Relaxed crystal structures

Zr2F (P-3m1), relaxed in r2SCAN:
{"group": "P-3m1", "cell": {"a": 3.344, "c": 5.367}, "sites": [["Zr", "2d", "1/3", "2/3", 0.2715], ["F", "1a", 0, 0, 0]]}

Zr2Cl (P-3m1), relaxed in r2SCAN:
{"group": "P-3m1", "cell": {"a": 3.263, "c": 6.788}, "sites": [["Zr", "2d", "1/3", "2/3", 0.3115], ["Cl", "1a", 0, 0, 0]]}
